Relaxed structures: amorphous Sn50Ga41Hf9 oxide

A learned potential made each cell by melting and quenching, and DFT then relaxed it at 0 K.

A cell of the glass, with its volume free (Ga14Hf3O63Sn18), relaxed in r2SCAN+rVV10:
98
Lattice="10.537 0 0 0 10.537 0 0 0 10.537" pbc="T T T"
O 10.223 8.751 0.014
Sn 0.484 6.784 0.073
O 7.466 3.092 0.261
O 9.521 1.108 0.493
O 4.712 2.631 0.523
Sn 8.439 4.9 0.534
O 2.202 8.167 0.645
O 4.299 5.629 0.849
O 4.053 10.191 1.068
Hf 0.552 2.282 1.178
O 10.115 4.07 1.192
O 9.201 6.587 1.336
O 2.323 3.423 1.635
Sn 9.96 9.963 1.639
O 1.318 0.349 1.695
Hf 6.079 9.772 1.699
Sn 6.145 2.961 1.917
O 1.337 6.129 1.862
O 8.042 9.199 1.874
Sn 3.172 7.048 2
O 7.22 4.718 2.219
O 5.312 7.829 2.152
O 6.982 1.192 2.419
Ga 8.722 7.64 2.726
Sn 3.004 0.01 2.819
Ga 0.472 4.712 2.789
O 0.239 2.801 3.136
O 10.316 8.498 3.135
O 4.842 3.278 3.311
O 9.724 0.498 3.397
Ga 3.069 3.39 3.435
O 2.631 8.66 3.43
O 4.909 10.389 3.407
O 3.831 6.292 3.701
Ga 5.688 6.893 3.76
O 2.5 1.631 3.956
Ga 7.856 4.972 4.017
O 9.746 5.463 3.989
O 7.644 7.066 4.076
Sn 7.961 1.04 4.221
O 1.855 4.591 4.182
O 8.119 3.187 4.487
O 7.343 9.644 4.607
Sn 0.49 1.599 4.728
O 6.11 5.3 4.717
Ga 0.264 8.758 4.914
Sn 3.212 7.641 5.138
O 5.216 8.208 5.114
Ga 5.496 10.164 5.229
O 1.186 7.143 5.296
O 1.256 10.297 5.343
O 6.369 1.321 5.354
Sn 0.488 5.264 5.646
O 9.24 1.232 5.844
O 0.117 3.299 5.846
Hf 7.536 8.228 6.106
O 4.222 0.568 6.303
O 4.292 3.463 6.253
O 9.546 8.674 6.284
O 3.775 6.242 6.423
Sn 8.712 3.167 6.473
Sn 5.465 5.127 6.639
Ga 5.538 2.114 6.735
O 9.201 5.233 6.732
O 2.75 8.556 6.888
O 1.744 1.892 7.027
O 6.834 3.639 7.034
O 6.815 6.528 7.081
Sn 2.53 10.512 7.122
O 6.389 9.421 7.176
Ga 2.772 3.42 7.284
O 1.712 4.944 7.265
Sn 2.682 6.61 8.127
Ga 8.347 6.04 8.245
O 8.336 7.92 8.326
O 0.776 10.5 8.305
O 6.149 1.59 8.416
O 9.246 2.494 8.385
Sn 10.017 9.008 8.449
Ga 0.462 1.828 8.458
O 4.557 5.341 8.605
O 0.879 7.521 8.622
O 3.62 2.892 8.845
O 8.487 10.348 8.833
Ga 6.92 9.321 8.932
O 3.453 0.134 9.019
O 3.943 7.821 9.194
O 9.668 5.576 9.541
Ga 4.74 1.418 9.616
Sn 7.907 1.522 9.666
O 7.111 5.623 9.713
O 2.07 5.577 9.835
O 1.252 2.634 9.878
Sn 5.394 6.594 9.96
Ga 3.285 9.267 10.182
O 6.216 8.386 10.351
O 6.365 0.331 10.467
Sn 3.212 4.023 10.457

A cell of the glass, with its volume free (Ga16Hf3O66Sn18), relaxed in r2SCAN+rVV10:
103
Lattice="10.7992 0 0 0 10.7992 0 0 0 10.7992" pbc="T T T"
O 1.972 4.138 0.097
O 7.187 9.691 0.099
O 3.919 0.615 0.449
O 6.963 1.951 0.601
Ga 5.481 10.2 0.705
O 7.751 4.499 0.854
Ga 5.139 6.957 1.017
O 0.877 7.36 1.087
Ga 8.428 8.636 1.23
O 4.415 8.737 1.18
Sn 5.854 3.491 1.329
O 3.387 6.374 1.271
Ga 2.571 8.208 1.441
O 3.888 3.055 1.519
O 9.448 2.38 1.616
Sn 2.575 4.691 1.918
O 6.778 7.673 1.852
Ga 2.813 0.86 1.968
O 5.734 5.36 2.096
O 9.178 7.029 2.078
O 8.802 10.144 2.233
Sn 7.898 1.166 2.32
O 2.053 10.007 2.25
O 6.039 0.134 2.407
O 1.534 2.216 2.409
O 0.602 4.947 2.38
Sn 7.771 5.662 2.502
Ga 10.452 3.377 2.787
Sn 0.191 6.901 2.98
O 6.79 2.756 3.196
O 2.097 7.595 3.283
O 3.711 1.062 3.64
O 9.01 4.521 3.634
Ga 6.422 8.176 3.66
O 10.536 8.815 3.824
O 2.966 4.341 3.877
Ga 1.542 9.302 3.872
O 4.683 8.784 4.046
O 8.988 1.115 4.066
O 7.325 6.655 4.222
Ga 9.085 9.981 4.168
Sn 2.288 2.453 4.269
Sn 5.304 10.757 4.344
O 7.246 9.611 4.434
O 0.257 3.139 4.605
O 0.011 6.248 4.92
Ga 7.144 2.734 5.084
O 4.765 6.208 5.132
O 1.412 0.987 5.382
O 6.177 1.255 5.586
Ga 10.174 1.534 5.622
Hf 9.829 4.576 5.622
O 2.014 9 5.624
Ga 3.594 4.891 5.77
Sn 3.93 8.064 5.876
O 9.869 10.434 5.893
O 8.78 2.86 5.989
O 3.225 3.017 5.987
Sn 6.586 6.099 6
O 6.28 4.078 6.071
O 2.573 6.417 6.183
O 4.509 10.253 6.23
O 6.058 8.001 6.469
O 8.584 5.892 6.594
Ga 0.85 6.532 6.617
Sn 0.583 9.72 6.941
Hf 2.218 1.802 7.264
O 0.221 4.875 7.25
O 0.194 1.815 7.407
Sn 5.646 0.501 7.547
O 4.197 4.897 7.705
O 0.24 7.891 7.725
O 2.183 10.557 7.759
O 3.912 7.959 7.912
O 7.144 10.009 7.936
O 6.502 5.943 8.057
O 6.561 2.067 8.181
Hf 5.943 3.913 8.268
O 3.907 1.432 8.526
O 2.152 3.358 8.529
Sn 5.939 8.208 8.514
Sn 8.487 5.999 8.622
O 10.448 10.288 8.643
Ga 3.628 6.319 8.788
O 7.893 7.864 9.042
O 7.876 4.121 9.064
Ga 10.753 1.37 9.24
Ga 0.829 4.57 9.208
O 1.84 6.233 9.178
O 5.003 9.953 9.339
Sn 8.561 9.958 9.366
Sn 3.029 10.426 9.568
O 10.146 5.96 9.688
O 10.461 3.201 9.786
O 9.009 1.077 9.922
O 5.095 6.894 9.944
Sn 0.484 7.668 9.951
O 1.702 1.166 10.073
O 5.049 3.7 10.128
Sn 3.213 2.733 10.19
O 2.132 8.846 10.307
Sn 8.642 2.978 10.578
O 9.699 8.8 10.634

A cell of the glass, with its volume free (Ga14Hf4O65Sn18), relaxed in r2SCAN+rVV10:
101
Lattice="10.6315 0 0 0 10.6315 0 0 0 10.6315" pbc="T T T"
Sn 1.129 4.985 0.13
O 2.042 1.505 0.154
O 4.542 3.107 0.516
Ga 8.387 4.602 0.586
O 9.809 0.905 0.836
O 1.995 6.553 0.79
Sn 3.313 0.157 0.93
O 7.452 3.035 0.984
Sn 1.296 8.31 0.957
O 8.261 9.618 1.1
O 10.119 4.304 1.199
Sn 0.479 2.357 1.252
O 6.413 7.793 1.514
O 1.903 3.751 1.639
O 6.064 1.004 1.662
O 4.115 5.308 1.722
O 1.401 10.124 1.722
Ga 8.451 7.49 1.819
O 4.557 9.422 1.785
O 10.206 8.173 1.942
O 7.788 5.692 2.024
Hf 4.347 7.247 2.149
Hf 6.568 9.762 2.335
Sn 3.754 3.437 2.396
Hf 9.885 10.208 2.495
O 3.453 1.364 2.701
Sn 7.032 2.338 2.858
O 2.608 7.838 2.898
O 0.043 1.601 3.034
O 8.132 0.603 3.322
O 5.659 3.792 3.262
O 8.13 8.591 3.416
O 8.361 3.611 3.598
Ga 6.9 5.269 3.581
O 5.398 6.526 3.845
Ga 9.755 2.634 4.24
O 0.317 9.7 4.175
O 3.304 3.491 4.376
O 6.051 10.084 4.381
Ga 3.085 0.777 4.46
O 0.348 6.902 4.462
O 0.289 3.965 4.702
O 8.161 6.081 4.734
Sn 1.783 8.213 4.736
O 3.347 9.609 4.82
O 6.504 2.192 4.928
O 1.519 1.335 5.268
Sn 7.515 0.578 5.399
Ga 4.917 3.235 5.435
Sn 8.087 7.978 5.353
Sn 10.015 5.605 5.538
Ga 0.052 0.065 5.729
O 9.383 1.472 5.653
O 3.119 6.813 5.703
Ga 5.015 6.472 5.801
Ga 4.971 9.426 5.801
O 4.178 1.505 5.922
Sn 1.788 3.253 5.873
O 6.166 7.965 6.042
O 8.687 9.73 6.028
O 5.902 4.745 6.09
O 0.991 9.31 6.582
O 9.465 7.213 6.743
O 8.783 4.39 6.785
O 3.382 3.917 6.877
O 0.932 5.097 6.901
O 6.294 0.158 7.05
O 0.606 2.573 7.423
O 4.147 9.523 7.499
Sn 2.755 5.781 7.567
O 4.676 6.448 7.811
Sn 4.445 0.967 7.872
Sn 6.857 4.586 7.977
O 2.484 0.707 8.112
Sn 10.07 3.969 8.251
O 7.452 6.525 8.32
O 5.772 2.744 8.395
O 2.343 7.582 8.375
Sn 1.5 9.457 8.502
Ga 6.944 9.977 8.577
Hf 9.377 7.321 8.77
O 0.041 0.261 8.921
Ga 4.114 8.113 8.889
O 8.547 9.153 8.86
Ga 1.258 1.693 9.025
O 10.565 5.695 9.233
O 8.348 3.945 9.332
O 2.736 4.806 9.447
O 5.863 8.752 9.366
O 7.554 0.814 9.565
O 0.203 8.422 9.802
O 4.735 0.679 9.882
O 0.433 3.147 9.871
O 6.083 5.013 9.929
Ga 9.157 10.515 10.079
Sn 6.497 7.028 10.152
O 2.784 9.287 10.186
Sn 6.158 2.073 10.39
Ga 4.289 4.944 10.489
O 4.463 6.987 10.533
O 8.482 6.788 10.615

A cell of the glass, with its volume free (Ga14Hf3O63Sn18), relaxed in r2SCAN+rVV10:
98
Lattice="10.5572 0 0 0 10.5572 0 0 0 10.5572" pbc="T T T"
Ga 6.467 1.007 0.211
O 6.853 2.868 0.276
O 0.677 6.254 0.281
Sn 4.759 7.636 0.45
O 1.413 9.282 0.486
O 0.005 1.355 0.581
O 8.236 0.665 0.807
O 3.013 1.417 1.127
O 3.936 5.924 1.149
O 2.051 4.313 1.347
Sn 0.098 7.99 1.295
O 6.824 5.247 1.355
O 9.141 3.645 1.516
Sn 0.14 4.782 1.603
O 6.955 7.866 1.57
Sn 1.339 0.426 1.7
O 5.649 0.425 1.798
Ga 9.261 1.806 1.966
O 4.854 3.144 2.013
Sn 6.786 3.449 2.246
O 9.498 6.597 2.338
O 4.373 8.377 2.291
Ga 3.599 4.504 2.453
O 10.428 9.609 2.549
Sn 7.498 6.348 2.948
Sn 6.191 9.288 2.898
Hf 4.207 1.368 3.029
O 1.296 7.317 2.962
O 2.673 10.431 3.044
O 0.298 1.679 3.119
O 7.878 2.144 3.263
O 2.95 3.001 3.426
Ga 3.105 7.537 3.413
O 0.493 4.565 3.635
O 7.908 10.11 3.617
O 6.361 4.804 3.76
O 3.634 5.802 3.85
O 6.56 7.631 4.221
O 5.349 10.473 4.248
Ga 9.611 9.725 4.259
Sn 1.298 2.879 4.437
Hf 10.53 6.437 4.391
O 5.503 2.345 4.476
O 8.658 5.514 4.505
Ga 2.234 10.205 4.819
Sn 7.045 1.009 4.907
O 3.078 8.6 4.964
O 3.08 1.235 5.163
O 9.562 8.105 5.239
O 0.501 10.379 5.299
Sn 7.081 4.456 5.59
O 1.48 6.302 5.637
Ga 3.564 5.403 5.688
O 2.511 3.885 5.874
O 8.596 0.09 6.008
O 7.932 2.701 5.957
Ga 6.292 7.44 6.116
O 0.525 2.346 6.203
Sn 4.359 2.392 6.21
O 5.124 4.258 6.264
O 4.512 6.766 6.478
O 5.617 9.078 6.493
Ga 3.701 8.407 6.715
Ga 10.217 0.798 6.764
O 7.381 6.079 6.757
O 5.991 1.254 6.901
Ga 9.189 8.68 7.061
O 10.352 4.74 7.389
Ga 0.98 6.575 7.413
O 1.888 8.234 7.476
Sn 1.402 3.547 7.652
Ga 7.755 2.194 7.822
O 3.162 2.358 7.782
O 9.842 7.136 7.858
Ga 8.805 5.511 8.048
O 7.579 8.588 8.037
O 10.254 9.898 8.016
O 3.846 9.72 8.057
O 2.275 5.465 8.174
Sn 5.838 10.144 8.218
O 9.574 1.848 8.293
O 7.371 3.956 8.279
O 7.489 0.641 8.966
Sn 2.182 9.298 9.131
O 1.748 0.646 9.272
O 5.011 1.046 9.567
O 1.643 3.417 9.637
Hf 9.52 0.348 9.746
O 5.842 6.586 9.654
Sn 3.251 2.047 9.787
O 4.327 4.025 9.798
O 8.287 5.886 9.783
Sn 6.342 4.628 9.934
O 3.122 7.599 9.878
Sn 7.614 7.787 9.924
O 5.976 9.125 10.097
Sn 2.662 5.32 10.162
O 9.303 8.778 10.468

A cell of the glass, with its volume free (Ga16Hf3O66Sn18), relaxed in r2SCAN+rVV10:
103
Lattice="10.8209 0 0 0 10.8209 0 0 0 10.8209" pbc="T T T"
O 6.892 9.125 0.121
O 4.873 0.337 0.174
O 3.637 8.197 0.21
Sn 9.264 2.712 0.278
O 1.143 7.341 0.425
Ga 5.456 7.975 0.589
O 5.398 2.906 0.683
Sn 6.762 0.127 0.855
Ga 3.88 1.744 0.91
Sn 5.036 4.863 1.02
O 6.585 6.256 0.962
Sn 10.266 8.395 0.987
O 9.249 6.768 1.08
O 10.228 4.197 1.224
Sn 1.418 4.331 1.243
O 10.656 1.61 1.28
O 3.169 5.53 1.42
Ga 2.691 7.33 1.5
O 0.6 9.997 1.698
O 2.74 2.925 1.877
O 8.49 10.705 2.021
O 8.158 2.97 2.22
O 5.188 7.634 2.484
O 5.87 10.306 2.603
O 5.794 4.697 2.846
Sn 10.335 0.54 2.938
Ga 6.832 6.503 2.953
O 10.657 7.998 3.037
O 2.591 8.248 2.999
O 4.748 1.973 3.062
O 0.849 4.425 3.233
Hf 9.619 4.013 3.388
O 8.56 5.709 3.429
O 7.894 8.077 3.377
Sn 6.641 3.003 3.62
Ga 3.357 3.048 3.679
Ga 1.161 9.12 3.712
Sn 7.539 9.966 3.739
Ga 4.236 8.502 3.876
O 1.198 0.162 3.957
Ga 5.092 0.512 4.201
O 10.032 2.095 4.175
Ga 9.407 7.217 4.153
O 6.924 1.089 4.316
O 3.133 4.792 4.34
O 3.688 10.213 4.417
O 9.329 10.391 4.541
O 6.168 6.483 4.703
O 8.055 3.543 4.926
O 2.352 2.362 5.075
O 5.308 3.563 5.125
O 3.644 7.388 5.248
O 10.264 4.666 5.304
O 6.229 9.32 5.273
Sn 1.399 4.266 5.363
Sn 4.584 5.575 5.514
O 1.402 9.131 5.555
O 9.946 7.737 5.787
Hf 2.225 0.231 5.887
Sn 9.291 1.153 5.891
O 4.856 0.92 6.161
Ga 6.743 7.529 6.156
O 1.673 5.994 6.444
O 0.308 0.676 6.629
Sn 8.691 4.316 6.722
O 7.962 6.152 6.716
Sn 2.334 7.877 6.74
Ga 6.307 10.464 6.838
O 7.731 0.727 6.969
Sn 5.066 2.78 6.952
O 5.294 6.809 7.056
O 9.626 2.653 7.204
O 4.107 4.542 7.248
O 3.145 9.648 7.319
O 1.343 3.669 7.351
O 7.669 8.703 7.353
Sn 9.426 7.331 7.639
O 6.864 3.534 7.715
O 2.483 1.252 7.754
Ga 0.615 2.057 7.909
O 9.958 5.364 8.146
O 0.653 7.593 8.321
Sn 1.158 5.4 8.383
O 5.595 10.031 8.493
Ga 4.714 6.066 8.611
O 2.925 6.764 8.635
O 4.937 1.959 8.783
Hf 3.678 0.15 8.965
Ga 6.85 8.619 9.061
O 8.381 7.366 9.372
O 10.648 1.826 9.61
O 5.64 7.341 9.614
Sn 6.407 3.053 9.653
O 2.019 9.874 9.652
O 5.133 4.727 9.827
Ga 2.061 8.065 9.762
O 1.562 4.518 10.107
O 8.041 4.194 10.278
O 10.071 9.707 10.315
O 2.538 1.261 10.539
O 7.646 1.561 10.492
Sn 0.711 0.273 10.682
Ga 8.166 6.061 10.66

A cell of the glass, with its volume free (Ga14Hf3O63Sn18), relaxed in r2SCAN+rVV10:
98
Lattice="10.5709 0 0 0 10.5709 0 0 0 10.5709" pbc="T T T"
O 4.463 9.346 0.037
O 6.035 4.408 0.149
O 3.662 6.353 0.325
O 9.165 7.28 0.428
O 1.537 10.087 0.645
O 9.966 3.836 0.741
Ga 3.297 2.505 0.842
O 7.128 9.745 0.802
O 1.225 7.369 0.857
Ga 10.542 8.695 0.912
Sn 10.387 5.807 1.114
O 9.352 0.709 1.317
O 1.468 2.157 1.258
Ga 3.238 9.93 1.317
Hf 5.898 8.147 1.465
Sn 8.542 2.639 1.577
O 6.45 2.298 1.659
O 3.929 3.88 1.917
O 3.873 1.017 1.95
Ga 0.463 1.038 2.333
Sn 5.896 4.228 2.254
O 1.359 5.177 2.318
Sn 3.258 5.781 2.318
Ga 8.221 9.972 2.275
O 7.888 4.378 2.517
O 5.283 6.198 2.508
O 4.33 8.963 2.516
O 9.74 8.972 2.569
O 7.195 8.384 2.996
O 9.741 6.193 3.117
Sn 5.381 1.218 3.249
O 9.692 2.238 3.255
O 7.279 0.573 3.371
O 2.429 7.448 3.374
O 1.294 0.086 3.601
O 5.463 3 4.103
Ga 8.735 4.839 4.198
Hf 0.985 6.165 4.222
O 2.864 5.121 4.407
Sn 8.697 8.134 4.373
Sn 3.648 8.666 4.385
O 4.479 10.567 4.651
Sn 8.508 1.479 4.775
O 0.004 4.497 4.928
O 9.302 10.173 4.884
O 7.885 6.31 4.992
O 7.911 3.416 5.127
O 10.513 7.77 5.126
Ga 0.595 0.08 5.346
O 4.612 7.387 5.559
O 1.937 1.467 5.838
O 2.394 9.321 5.813
O 6.839 1.128 5.898
O 5.471 5.058 5.937
O 7.269 8.565 5.895
O 10.037 1.816 6.073
Sn 0.975 3.222 6.091
Ga 6.407 6.809 6.094
Hf 6.136 3.182 6.244
O 1.692 6.461 6.243
Sn 3.555 5.665 6.276
Sn 3.533 0.376 6.466
O 4.527 2.048 6.951
O 2.599 3.946 7.008
Sn 0.747 8.029 7.012
O 0.395 9.98 7.172
Sn 6.956 10.104 7.151
O 4.939 9.832 7.466
O 10.393 3.734 7.693
O 7.484 3.038 7.791
O 9.749 7.036 7.837
O 8.652 0.467 7.918
Ga 9.235 2.222 7.883
O 6.47 6.563 7.957
O 3.544 6.27 8.3
Ga 3.521 2.935 8.374
O 5.128 3.981 8.362
O 2.86 0.53 8.489
Ga 10.052 5.317 8.487
O 1.718 8.344 8.784
O 7.514 8.969 8.782
O 6.386 0.702 9.022
Sn 1.062 10.363 9.114
O 0.165 1.648 9.165
Sn 8.041 7.122 9.238
Ga 4.647 0.014 9.263
O 8.483 5.195 9.379
Sn 5.157 5.8 9.415
Sn 6.372 2.769 9.545
O 0.818 5.453 9.781
Ga 2.192 6.807 9.79
Sn 8.218 0.03 9.869
O 2.503 3.4 9.854
O 9.953 9.554 9.916
O 4.491 1.912 9.986
O 8.187 2.144 10.182
Ga 0.752 3.024 10.295
O 6.366 7.045 10.486
